Relaxed structures: Cmcm Nb2B3(111) on Fm-3m BaF2(111)

2 cells of Nb2B3(111) on 5 of BaF2(111), with [10-1] along [10-1]; the film is strained by −3.7% and −4.4% in the plane and +1.4% along its normal. The learned potential PET-MAD placed the film on the substrate, for up to three pairs of terminations. DFT then relaxed up to 6 Å on each side of the interface, with the rest of the substrate held and the rest of the film rigid, and the same atoms of each slab alone.

The interface (72 B, 30 Ba, 60 F and 48 Nb atoms), relaxed in r2SCAN+rVV10:
210
Lattice="4.3524 0 0 -2.1762 18.8464 0 0 0 48" pbc="T T F"
F 0 -0.002 6.781
F 2.177 3.768 6.781
F 0.001 7.537 6.781
F 2.177 11.306 6.781
F 0 15.075 6.781
Ba 2.173 1.251 7.607
Ba -0.003 5.02 7.607
Ba 2.173 8.79 7.607
Ba -0.003 12.559 7.607
Ba 2.173 16.328 7.607
F -0.001 2.509 8.514
F 2.175 6.278 8.514
F -0.001 10.048 8.514
F 2.175 13.817 8.514
F -0.001 17.586 8.514
F 2.177 1.258 10.251
F 0.001 5.028 10.251
F 2.177 8.797 10.251
F 0.001 12.566 10.251
F 2.177 16.335 10.251
Ba -0.005 2.512 11.16
Ba 2.172 6.282 11.16
Ba -0.005 10.051 11.16
Ba 2.172 13.82 11.16
Ba -0.005 17.59 11.16
F 0 0 12.062
F 2.176 3.769 12.062
F 0 7.539 12.062
F 2.176 11.308 12.062
F 0 15.077 12.062
F 0 2.513 13.838
F 2.176 6.282 13.838
F 0 10.051 13.838
F 2.176 13.821 13.838
F 0 17.59 13.838
Ba 0 0 14.727
Ba 2.176 3.769 14.727
Ba 0 7.539 14.727
Ba 2.176 11.308 14.727
Ba 0 15.077 14.727
F 2.176 1.256 15.615
F 0 5.026 15.615
F 2.176 8.795 15.615
F 0 12.564 15.615
F 2.176 16.334 15.615
F 0 0 17.392
F 2.176 3.769 17.392
F 0 7.539 17.392
F 2.176 11.308 17.392
F 0 15.077 17.392
Ba 2.176 1.256 18.28
Ba 0 5.026 18.28
Ba 2.176 8.795 18.28
Ba 0 12.564 18.28
Ba 2.176 16.334 18.28
F 0 2.513 19.169
F 2.176 6.282 19.169
F 0 10.051 19.169
F 2.176 13.821 19.169
F 0 17.59 19.169
F 2.176 1.256 20.946
F 0 5.026 20.946
F 2.176 8.795 20.946
F 0 12.564 20.946
F 2.176 16.334 20.946
Ba -0.065 2.498 21.796
Ba 2.192 13.812 21.835
Ba 0.01 17.591 21.797
Ba 2.188 6.314 21.862
Ba 0.04 10.048 21.914
F 0.029 0.049 22.672
F 2.066 3.794 22.722
F 0.023 15.086 22.669
F 2.238 11.268 22.802
F 0.017 7.505 22.869
F 0.051 17.748 24.349
F 2.256 13.758 24.44
F 3.966 2.452 24.503
F 2.203 6.293 24.637
F 0.231 9.989 24.657
Ba 1.74 3.726 25.31
Ba 0.071 15.233 25.287
Ba -2.132 18.796 25.366
Ba 2.336 11.416 25.523
Ba 0.158 7.435 25.675
F 2.249 16.38 25.665
F -0.54 4.795 26.296
F 0.123 12.858 26.283
F 2.233 0.206 26.741
F 2.92 9.06 26.723
B 1.287 3.312 28.303
Nb 3.494 4.186 28.426
B 2.299 12.683 28.374
Nb 0.15 13.47 28.418
B 2.3 14.365 28.435
B 1.286 5 28.495
Nb -0.988 9.194 28.825
Nb 0.139 18.664 28.773
B 1.156 8.518 28.945
B -2.066 17.974 28.91
B 2.342 2.244 29.117
B -0.991 11.585 29.107
Nb 0.138 1.532 29.251
Nb 1.174 10.904 29.287
B -0.965 15.202 29.445
B 2.327 5.801 29.536
B -0.972 16.904 29.74
Nb 0.128 6.604 29.836
B 2.283 7.483 29.805
Nb 1.198 16.016 29.789
B 3.337 3.034 30.508
B 0.043 12.452 30.515
Nb 1.177 3.908 30.636
Nb 2.233 13.322 30.642
B 3.325 4.767 30.717
B 0.031 14.188 30.696
B 3.293 8.267 31.132
B 0.034 17.681 31.106
Nb 1.118 8.98 31.246
Nb 2.214 18.405 31.214
Nb 2.203 1.276 31.459
Nb -1.08 10.698 31.477
B 0.02 2.001 31.551
B 1.09 11.426 31.564
B 1.082 14.922 31.943
B 0.006 5.492 31.964
Nb 2.18 6.35 32.074
Nb -1.092 15.777 32.056
B -0.014 7.216 32.182
B 1.073 16.642 32.157
B 1.05 2.784 32.81
B 2.128 12.214 32.814
Nb 3.217 3.654 32.918
Nb -0.057 13.085 32.913
B 1.034 4.513 33.023
B 2.113 13.943 33.02
B 1.012 8.012 33.442
B 2.101 17.434 33.431
Nb 3.188 8.723 33.534
Nb -0.076 18.145 33.522
Nb -0.097 1.039 33.762
B 2.075 1.728 33.845
Nb 0.991 10.463 33.762
B -1.189 11.152 33.845
B 2.056 5.241 34.272
B -1.208 14.664 34.272
Nb -0.124 6.097 34.377
Nb 0.964 15.521 34.377
B 2.046 6.973 34.485
B -1.219 16.396 34.485
B 3.099 2.531 35.099
B -0.165 11.955 35.099
Nb 0.917 3.406 35.209
Nb 2.005 12.829 35.209
B 3.088 4.263 35.313
B -0.176 13.686 35.313
B 3.07 7.775 35.739
B -0.195 17.198 35.739
Nb 0.89 8.465 35.823
Nb 1.978 17.888 35.823
Nb 1.96 0.787 36.047
Nb 3.048 10.21 36.047
B 4.129 1.483 36.13
B 0.865 10.906 36.13
B -0.244 4.993 36.55
B 0.844 14.416 36.55
Nb 1.928 5.841 36.653
Nb -1.336 15.264 36.653
B -0.257 6.722 36.765
B 0.831 16.145 36.765
B 0.798 2.274 37.39
B 1.887 11.697 37.39
Nb 2.967 3.154 37.498
Nb -0.297 12.577 37.498
B 0.786 4.005 37.597
B 1.874 13.429 37.597
B 0.771 7.519 38.032
B 1.859 16.942 38.032
Nb 2.946 8.225 38.123
Nb -0.318 17.648 38.123
Nb 4.019 0.517 38.312
Nb 0.755 9.941 38.312
B 1.844 1.223 38.44
B 2.933 10.646 38.44
B 1.831 4.738 38.838
B -1.434 14.161 38.838
Nb -0.37 5.6 38.902
Nb 0.718 15.023 38.902
B 1.811 6.474 39.054
B -1.453 15.898 39.054
Nb 0.663 2.912 39.72
Nb 1.751 12.335 39.72
B 2.846 2.011 39.766
B -0.418 11.434 39.766
B 2.835 3.713 40.009
B -0.429 13.136 40.009
Nb 0.658 7.977 40.343
Nb 1.746 17.4 40.343
B 2.828 7.291 40.436
B -0.436 16.714 40.436
Nb 1.724 0.302 40.648
B 3.924 0.963 40.641
Nb 2.813 9.726 40.648
B 0.66 10.386 40.641
B -0.453 4.515 41.071
Nb 1.68 5.355 41.075
B 0.635 13.938 41.071
Nb -1.584 14.779 41.075
B -0.464 6.184 41.254
B 0.624 15.607 41.254

The strained slab of Cmcm Nb2B3(111) alone (72 B and 48 Nb atoms), relaxed in r2SCAN+rVV10:
120
Lattice="4.3524 0 0 -2.1762 18.8464 0 0 0 26.88" pbc="T T F"
B 1.234 3.315 6.937
B 2.322 12.739 6.937
Nb 3.432 4.143 7.132
B 1.227 4.983 7.109
Nb 0.168 13.566 7.132
B 2.315 14.406 7.109
B 1.205 8.542 7.572
Nb -0.945 9.205 7.568
B -2.059 17.965 7.572
Nb 0.144 18.628 7.568
B 2.299 2.196 7.655
B -0.965 11.619 7.655
Nb 0.113 1.517 7.87
Nb 1.201 10.941 7.87
B 2.292 5.803 8.133
B -0.972 15.226 8.133
B 2.275 7.475 8.434
B -0.99 16.898 8.434
Nb 0.114 6.596 8.473
Nb 1.202 16.019 8.473
B 3.318 3.029 9.153
B 0.054 12.453 9.153
Nb 1.152 3.903 9.299
Nb 2.24 13.326 9.299
B 3.297 4.764 9.361
B 0.033 14.188 9.361
B 3.292 8.267 9.764
B 0.028 17.69 9.764
Nb 1.121 8.983 9.896
Nb 2.209 18.406 9.896
Nb 2.193 1.275 10.1
Nb -1.071 10.698 10.1
B 0.01 1.997 10.193
B 1.099 11.421 10.193
B -0.002 5.497 10.605
B 1.086 14.92 10.605
Nb 2.173 6.356 10.725
Nb -1.092 15.779 10.725
B -0.019 7.219 10.823
B 1.069 16.642 10.823
B 1.042 2.786 11.458
B 2.131 12.209 11.458
Nb 3.212 3.657 11.559
Nb -0.053 13.08 11.559
B 1.026 4.514 11.668
B 2.115 13.937 11.668
B 1.009 8.014 12.088
B 2.097 17.437 12.088
Nb 3.185 8.724 12.175
Nb -0.08 18.147 12.175
Nb -0.1 1.039 12.41
Nb 0.988 10.462 12.41
B 2.072 1.728 12.493
B -1.193 11.151 12.493
B 2.053 5.24 12.92
B -1.212 14.663 12.92
Nb -0.128 6.097 13.025
Nb 0.96 15.52 13.025
B 2.042 6.972 13.133
B -1.222 16.395 13.133
B 3.096 2.531 13.747
B -0.168 11.954 13.747
Nb 0.913 3.405 13.857
Nb 2.001 12.828 13.857
B 3.085 4.262 13.961
B -0.18 13.686 13.961
B 3.066 7.774 14.387
B -0.198 17.197 14.387
Nb 0.887 8.464 14.471
Nb 1.975 17.888 14.471
Nb 1.957 0.786 14.695
Nb 3.045 10.209 14.695
B 4.126 1.482 14.778
B 0.862 10.906 14.778
B -0.247 4.992 15.198
B 0.841 14.415 15.198
Nb 1.925 5.84 15.301
Nb -1.339 15.264 15.301
B -0.26 6.721 15.413
B 0.828 16.144 15.413
B 0.795 2.273 16.038
B 1.883 11.696 16.038
Nb 2.964 3.153 16.146
Nb -0.301 12.577 16.146
B 0.783 4.005 16.245
B 1.871 13.428 16.245
B 0.768 7.518 16.68
B 1.856 16.941 16.68
Nb 2.943 8.224 16.771
Nb -0.321 17.647 16.771
Nb 4.016 0.517 16.96
Nb 0.751 9.94 16.96
B 1.841 1.222 17.088
B 2.929 10.645 17.088
B 1.827 4.737 17.486
Nb -0.374 5.599 17.55
B -1.437 14.16 17.486
Nb 0.715 15.022 17.55
B 1.808 6.473 17.703
B -1.456 15.897 17.703
B 2.843 2.01 18.414
Nb 0.66 2.911 18.368
B -0.422 11.433 18.414
Nb 1.748 12.334 18.368
B 2.832 3.712 18.657
B -0.433 13.136 18.657
Nb 0.655 7.976 18.991
Nb 1.743 17.399 18.991
B 2.825 7.29 19.084
B -0.44 16.713 19.084
Nb 1.721 0.302 19.296
B 3.921 0.963 19.289
Nb 2.809 9.725 19.296
B 0.657 10.386 19.289
B -0.456 4.514 19.719
Nb 1.677 5.355 19.723
B 0.632 13.937 19.719
Nb -1.588 14.778 19.723
B -0.467 6.183 19.902
B 0.621 15.606 19.902

The interface (72 B, 30 Ba, 60 F and 48 Nb atoms), relaxed in r2SCAN+rVV10:
210
Lattice="4.3524 0 0 -2.1762 18.8464 0 0 0 48" pbc="T T F"
F 0 -0.002 6.636
F 2.177 3.768 6.636
F 0.001 7.537 6.636
F 2.177 11.306 6.636
F 0 15.075 6.636
Ba 2.173 1.251 7.461
Ba -0.003 5.02 7.461
Ba 2.173 8.79 7.461
Ba -0.003 12.559 7.461
Ba 2.173 16.328 7.461
F -0.001 2.509 8.369
F 2.175 6.278 8.369
F -0.001 10.048 8.369
F 2.175 13.817 8.369
F -0.001 17.586 8.369
F 2.177 1.258 10.105
F 0.001 5.028 10.105
F 2.177 8.797 10.105
F 0.001 12.566 10.105
F 2.177 16.335 10.105
Ba -0.005 2.512 11.015
Ba 2.172 6.282 11.015
Ba -0.005 10.051 11.015
Ba 2.172 13.82 11.015
Ba -0.005 17.59 11.015
F 0 0 11.916
F 2.176 3.769 11.916
F 0 7.539 11.916
F 2.176 11.308 11.916
F 0 15.077 11.916
F 0 2.513 13.693
F 2.176 6.282 13.693
F 0 10.051 13.693
F 2.176 13.821 13.693
F 0 17.59 13.693
Ba 0 0 14.581
Ba 2.176 3.769 14.581
Ba 0 7.539 14.581
Ba 2.176 11.308 14.581
Ba 0 15.077 14.581
F 2.176 1.256 15.47
F 0 5.026 15.47
F 2.176 8.795 15.47
F 0 12.564 15.47
F 2.176 16.334 15.47
F 0 0 17.247
F 2.176 3.769 17.247
F 0 7.539 17.247
F 2.176 11.308 17.247
F 0 15.077 17.247
Ba 2.176 1.256 18.135
Ba 0 5.026 18.135
Ba 2.176 8.795 18.135
Ba 0 12.564 18.135
Ba 2.176 16.334 18.135
F 0 2.513 19.023
F 2.176 6.282 19.023
F 0 10.051 19.023
F 2.176 13.821 19.023
F 0 17.59 19.023
F 2.176 1.256 20.8
F 0 5.026 20.8
F 2.176 8.795 20.8
F 0 12.564 20.8
F 2.176 16.334 20.8
Ba -0.029 2.486 21.688
Ba 2.135 6.271 21.666
Ba 2.23 13.823 21.669
Ba -0.008 17.638 21.699
Ba 0.043 10.062 21.779
F 2.137 3.757 22.497
F 0.082 15.093 22.505
F -0.089 7.59 22.632
F 2.17 18.826 22.664
F 2.245 11.314 22.76
F 1.938 6.209 24.228
F -0.171 2.47 24.296
F 2.473 13.901 24.321
F -0.003 17.637 24.329
F 0.186 10.041 24.668
Ba 1.961 3.651 25.145
Ba 0.315 15.259 25.086
Ba -0.285 7.428 25.271
Ba 4.281 0.038 25.433
Ba 2.504 11.56 25.495
F 2.08 1.233 25.813
F -0.266 4.882 26.064
F 0.392 12.921 26.11
F -1.798 16.276 26.258
F 1.836 7.305 26.597
B 1.758 3.857 28.247
Nb -0.388 4.561 28.21
Nb 0.647 13.843 28.246
B 2.779 13.19 28.271
Nb 1.787 6.326 28.447
Nb -1.555 15.646 28.352
B 0.581 16.305 28.596
B -0.429 6.931 28.695
B 2.797 1.022 29.009
B 2.836 2.716 28.97
B -0.471 10.397 29.025
B -0.471 12.083 29.044
Nb 0.646 1.917 29.194
Nb 1.717 11.29 29.255
B 1.694 17.157 29.65
B 3.874 0.02 29.838
B 0.635 7.742 29.775
B 0.613 9.435 29.919
Nb -0.482 18.017 29.931
Nb 2.798 8.593 30.012
B 3.835 3.536 30.448
B 0.545 12.952 30.453
Nb 1.665 4.254 30.56
Nb 2.729 13.677 30.564
Nb 0.542 15.373 30.742
Nb -0.517 5.945 30.787
B -1.647 16.103 30.802
B 1.646 6.673 30.863
B 0.521 0.748 31.255
B 1.603 10.172 31.313
Nb 2.716 1.616 31.382
Nb -0.557 11.041 31.416
B 0.522 2.478 31.485
B 1.6 11.905 31.508
B 2.674 7.462 32.123
B -0.603 16.893 32.079
Nb 0.493 8.33 32.235
Nb 1.573 17.758 32.197
B 2.657 9.195 32.336
B -0.612 18.62 32.298
B 1.554 3.267 32.755
B 2.631 12.7 32.763
Nb 3.729 3.973 32.852
Nb 0.455 13.406 32.856
Nb 1.537 5.708 33.082
Nb -1.737 15.142 33.057
B 0.43 15.849 33.14
B -0.648 6.416 33.163
B 2.592 0.498 33.562
B -0.672 9.925 33.582
Nb 0.416 1.347 33.694
Nb 1.502 10.777 33.713
B 2.584 2.226 33.802
B -0.68 11.649 33.802
B 0.373 7.208 34.416
B 1.462 16.631 34.416
Nb 2.543 8.082 34.526
Nb -0.721 17.505 34.526
B 0.362 8.939 34.63
B 1.45 18.363 34.63
B 3.608 3.028 35.057
Nb 1.429 3.718 35.14
B 0.344 12.451 35.057
Nb 2.517 13.142 35.14
Nb 3.587 5.463 35.365
B 1.406 6.152 35.448
Nb 0.322 14.886 35.365
B 2.494 15.575 35.448
B 0.299 0.242 35.874
B 1.387 9.665 35.874
Nb 2.471 1.098 35.98
Nb -0.793 10.521 35.98
B 0.286 1.971 36.09
B 1.374 11.394 36.09
B 2.425 6.954 36.7
B -0.84 16.377 36.7
Nb 0.242 7.833 36.805
Nb 1.33 17.256 36.805
B 2.414 8.683 36.91
B -0.85 18.106 36.91
B 1.31 2.774 37.349
B 2.398 12.197 37.349
Nb 3.486 3.47 37.428
Nb 0.222 12.893 37.428
Nb 1.29 5.204 37.653
Nb 2.379 14.627 37.653
B 3.457 5.901 37.75
B 0.193 15.324 37.75
Nb 0.167 0.846 38.243
B -0.914 9.419 38.164
Nb 1.255 10.269 38.243
B 0.174 18.843 38.164
B 2.346 1.732 38.369
B -0.918 11.155 38.369
B 0.139 6.692 38.988
B 1.227 16.115 38.988
Nb 2.298 7.58 39.057
Nb -0.966 17.003 39.057
B 0.138 8.433 39.198
B 1.226 17.856 39.198
B 3.354 2.529 39.725
Nb 1.185 3.213 39.667
B 0.09 11.953 39.725
Nb 2.274 12.637 39.667
Nb 3.348 4.957 39.909
Nb 0.083 14.381 39.909
B 1.165 5.609 40.129
B 2.253 15.032 40.129
Nb 2.219 0.583 40.443
Nb -1.046 10.006 40.443
B 0.071 1.494 40.59
B 1.159 10.917 40.59
B 1.131 9.241 40.711
B -2.133 18.664 40.711
B 2.219 6.486 41.204
Nb 0.011 7.33 41.226
B -1.045 15.909 41.204
Nb 1.099 16.753 41.226
B 2.225 8.151 41.423
B -1.039 17.575 41.423

The strained slab of Cmcm Nb2B3(111) alone (72 B and 48 Nb atoms), relaxed in r2SCAN+rVV10:
120
Lattice="4.3524 0 0 -2.1762 18.8464 0 0 0 26.88" pbc="T T F"
B 1.726 3.822 6.819
B 2.815 13.245 6.819
Nb -0.408 4.541 6.863
Nb 0.681 13.964 6.863
Nb 1.765 6.26 7.097
Nb -1.499 15.684 7.097
B -0.457 6.96 7.218
B 0.631 16.383 7.218
B 2.824 2.706 7.566
B -0.44 12.129 7.566
B 2.794 1.027 7.657
B -0.471 10.45 7.657
Nb 0.645 1.92 7.805
Nb 1.734 11.344 7.805
B 0.625 7.779 8.305
B 1.714 17.202 8.305
B 3.882 0.051 8.496
B 0.618 9.474 8.496
Nb 2.798 8.623 8.582
Nb -0.467 18.046 8.582
B 3.832 3.56 9.041
B 0.568 12.983 9.041
Nb 1.665 4.284 9.152
Nb 2.753 13.707 9.152
Nb -0.523 5.978 9.381
B 1.635 6.712 9.438
Nb 0.565 15.401 9.381
B -1.629 16.135 9.438
B 0.525 0.783 9.885
B 1.613 10.207 9.885
Nb 2.717 1.652 10.01
Nb -0.547 11.075 10.01
B 0.525 2.512 10.095
B 1.613 11.935 10.095
B 2.674 7.502 10.706
B -0.59 16.925 10.706
Nb 0.497 8.367 10.822
Nb 1.585 17.79 10.822
B 2.662 9.231 10.922
B -0.602 18.654 10.922
B 1.556 3.308 11.36
Nb 3.733 4.014 11.445
B 2.644 12.731 11.36
Nb 0.468 13.438 11.445
Nb 1.541 5.749 11.673
Nb -1.723 15.172 11.673
B -0.645 6.454 11.753
B 0.443 15.877 11.753
B 2.6 0.535 12.174
B -0.664 9.958 12.174
Nb 0.423 1.386 12.304
Nb 1.511 10.809 12.304
B 2.591 2.262 12.404
B -0.673 11.685 12.404
B 0.381 7.244 13.017
B 1.469 16.667 13.017
Nb 2.551 8.118 13.127
Nb -0.714 17.541 13.127
B 0.37 8.976 13.231
B 1.458 18.399 13.231
B 3.616 3.064 13.658
Nb 1.436 3.755 13.742
B 0.351 12.487 13.658
Nb 2.524 13.178 13.742
Nb 3.594 5.499 13.966
B 1.414 6.188 14.049
Nb 0.33 14.923 13.966
B 2.502 15.612 14.049
B 0.307 0.278 14.476
B 1.395 9.701 14.476
Nb 2.478 1.134 14.581
Nb -0.786 10.557 14.581
B 0.293 2.007 14.691
B 1.381 11.43 14.691
B 2.432 6.99 15.301
B -0.832 16.414 15.301
Nb 0.249 7.87 15.406
Nb 1.337 17.293 15.406
B 2.421 8.719 15.511
B -0.843 18.142 15.511
B 1.318 2.81 15.951
Nb 3.493 3.506 16.029
B 2.406 12.233 15.951
Nb 0.229 12.929 16.029
Nb 1.298 5.24 16.254
Nb 2.386 14.663 16.254
B 3.464 5.937 16.351
B 0.2 15.361 16.351
B 2.358 0.032 16.765
Nb 0.174 0.882 16.844
B -0.906 9.456 16.765
Nb 1.263 10.306 16.844
B 2.354 1.768 16.97
B -0.911 11.191 16.97
B 0.147 6.728 17.589
B 1.235 16.151 17.589
Nb 2.305 7.616 17.659
Nb -0.959 17.039 17.659
B 0.146 8.469 17.799
B 1.234 17.892 17.799
B 3.362 2.566 18.327
Nb 1.193 3.249 18.269
B 0.097 11.989 18.327
Nb 2.281 12.673 18.269
Nb 3.355 4.994 18.511
Nb 0.091 14.417 18.511
B 1.172 5.645 18.73
B 2.261 15.069 18.73
Nb 2.226 0.619 19.044
Nb -1.038 10.042 19.044
B 0.079 1.53 19.191
B 1.167 10.953 19.191
B 1.139 9.277 19.312
B -2.126 18.701 19.312
B 2.227 6.522 19.805
Nb 0.018 7.366 19.828
B -1.038 15.945 19.805
Nb 1.107 16.79 19.828
B 2.233 8.188 20.024
B -1.032 17.611 20.024

The interface (72 B, 30 Ba, 60 F and 48 Nb atoms), relaxed in r2SCAN+rVV10:
210
Lattice="4.3524 0 0 -2.1762 18.8464 0 0 0 48" pbc="T T F"
F 0 -0.002 6.74
F 2.177 3.768 6.74
F 0.001 7.537 6.74
F 2.177 11.306 6.74
F 0 15.075 6.74
Ba 2.173 1.251 7.565
Ba -0.003 5.02 7.565
Ba 2.173 8.79 7.565
Ba -0.003 12.559 7.565
Ba 2.173 16.328 7.565
F -0.001 2.509 8.473
F 2.175 6.278 8.473
F -0.001 10.048 8.473
F 2.175 13.817 8.473
F -0.001 17.586 8.473
F 2.177 1.258 10.209
F 0.001 5.028 10.209
F 2.177 8.797 10.209
F 0.001 12.566 10.209
F 2.177 16.335 10.209
Ba -0.005 2.512 11.119
Ba 2.172 6.282 11.119
Ba -0.005 10.051 11.119
Ba 2.172 13.82 11.119
Ba -0.005 17.59 11.119
F 0 0 12.02
F 2.176 3.769 12.02
F 0 7.539 12.02
F 2.176 11.308 12.02
F 0 15.077 12.02
F 0 2.513 13.797
F 2.176 6.282 13.797
F 0 10.051 13.797
F 2.176 13.821 13.797
F 0 17.59 13.797
Ba 0 0 14.685
Ba 2.176 3.769 14.685
Ba 0 7.539 14.685
Ba 2.176 11.308 14.685
Ba 0 15.077 14.685
F 2.176 1.256 15.574
F 0 5.026 15.574
F 2.176 8.795 15.574
F 0 12.564 15.574
F 2.176 16.334 15.574
F 0 0 17.351
F 2.176 3.769 17.351
F 0 7.539 17.351
F 2.176 11.308 17.351
F 0 15.077 17.351
Ba 2.176 1.256 18.239
Ba 0 5.026 18.239
Ba 2.176 8.795 18.239
Ba 0 12.564 18.239
Ba 2.176 16.334 18.239
F 0 2.513 19.127
F 2.176 6.282 19.127
F 0 10.051 19.127
F 2.176 13.821 19.127
F 0 17.59 19.127
F 2.176 1.256 20.904
F 0 5.026 20.904
F 2.176 8.795 20.904
F 0 12.564 20.904
F 2.176 16.334 20.904
Ba 2.211 6.264 21.747
Ba 0.01 2.549 21.783
Ba -0.003 10.069 21.828
Ba -0.008 17.571 21.776
Ba 2.147 13.83 21.862
F 4.34 0.007 22.578
F 0.058 7.553 22.614
F 2.191 3.799 22.689
F 2.175 11.333 22.824
F -0.046 15.028 22.8
F 0.051 2.654 24.369
F 2.374 6.291 24.351
F -0.08 17.511 24.387
F 0.011 10.007 24.517
F 2.053 13.92 24.626
Ba 0.011 0.178 25.137
Ba 0.232 7.412 25.205
Ba 2.262 3.821 25.409
Ba 2.099 11.311 25.501
Ba -0.152 15.103 25.505
F 2.189 1.324 25.738
F 0.097 5.036 26.093
F -0.094 12.569 26.133
F 2.485 8.492 26.269
F 1.792 16.741 26.409
B 0.52 9.078 28.29
B -0.525 18.415 28.252
Nb 2.717 8.254 28.36
Nb 1.672 17.54 28.381
B 0.522 7.41 28.467
B -0.517 16.763 28.515
B 2.756 0.66 28.907
B 2.721 2.348 29.038
B 1.636 10.146 28.95
B 1.63 11.811 29.086
Nb 0.561 1.436 29.222
Nb -0.542 10.909 29.252
B 1.609 6.452 29.373
B 0.533 15.833 29.455
Nb -0.583 5.85 29.728
B 3.791 3.414 29.827
Nb -1.655 15.26 29.807
B 2.702 12.861 29.877
Nb 1.6 4.099 29.989
Nb 0.515 13.525 30.034
B 2.632 9.32 30.466
B 1.556 18.732 30.463
Nb 0.471 8.471 30.607
Nb -0.598 17.883 30.616
B 2.631 7.591 30.678
B 1.556 17.012 30.702
B 0.439 2.612 31.294
B -0.653 12.039 31.329
Nb 2.628 1.736 31.425
Nb 1.537 11.161 31.447
B 0.437 0.88 31.5
B -0.656 10.305 31.511
B -0.672 6.798 31.908
B -1.754 16.228 31.938
Nb 1.5 6.089 32.016
Nb 0.419 15.516 32.045
Nb 3.661 4.357 32.248
B 1.478 3.641 32.323
Nb 2.575 13.779 32.271
B 0.391 13.063 32.35
B 1.465 0.155 32.777
B 0.372 9.572 32.779
Nb 2.546 8.713 32.873
Nb 1.463 18.145 32.883
B 0.36 7.845 32.993
B -0.724 17.276 33.001
B 2.509 2.857 33.59
B 1.42 12.275 33.605
Nb 0.33 1.991 33.719
Nb -0.759 11.407 33.727
B 2.496 1.138 33.819
B 1.407 10.555 33.824
B 1.388 7.042 34.249
B 0.299 16.465 34.249
Nb 3.56 6.351 34.333
Nb 2.472 15.775 34.333
B 3.538 3.917 34.641
Nb 1.366 4.606 34.557
B 2.45 13.341 34.641
Nb 0.278 14.03 34.557
B 3.519 0.405 35.067
B 2.431 9.828 35.067
Nb 0.25 8.972 35.172
Nb -0.838 18.395 35.172
B 2.42 8.096 35.281
B 1.332 17.52 35.281
B 0.21 3.114 35.894
B -0.878 12.538 35.894
Nb 2.379 2.24 36.004
Nb 1.291 11.663 36.004
B 0.198 1.383 36.108
B -0.89 10.806 36.108
B 3.439 7.301 36.534
B 2.35 16.724 36.534
Nb 1.258 6.601 36.617
Nb 0.17 16.024 36.617
Nb 3.416 4.864 36.842
Nb 2.328 14.288 36.842
B 1.236 4.163 36.931
B 0.148 13.586 36.931
B 1.22 0.655 37.355
B 0.132 10.078 37.355
Nb 2.302 9.227 37.46
Nb 1.214 18.651 37.46
B 0.117 8.345 37.572
B -0.971 17.769 37.572
B 2.265 3.369 38.192
B 1.177 12.792 38.192
Nb 0.078 2.495 38.269
Nb -1.01 11.918 38.269
B 2.268 1.639 38.39
B 1.18 11.062 38.39
B 1.157 7.558 38.837
B 0.069 16.981 38.837
Nb 3.319 6.832 38.9
Nb 2.231 16.255 38.9
Nb 1.129 5.133 39.121
Nb 0.041 14.556 39.121
B 3.315 4.416 39.237
B 2.227 13.839 39.237
Nb 1.086 0.062 39.674
Nb -0.002 9.486 39.674
B 3.263 0.908 39.775
B 2.175 10.332 39.775
B 2.165 8.623 39.957
B 1.077 18.046 39.957
Nb 2.127 2.762 40.466
Nb 1.039 12.185 40.466
B -0.001 1.883 40.621
B -1.089 11.306 40.621
B -0.041 3.573 40.681
B -1.129 12.996 40.681
B 3.232 7.784 41.05
B 2.144 17.207 41.05
Nb 1.036 7.134 41.191
Nb -0.052 16.557 41.191
B 1.05 4.704 41.441
Nb 3.21 5.385 41.417
B -0.038 14.127 41.441
Nb 2.121 14.808 41.417
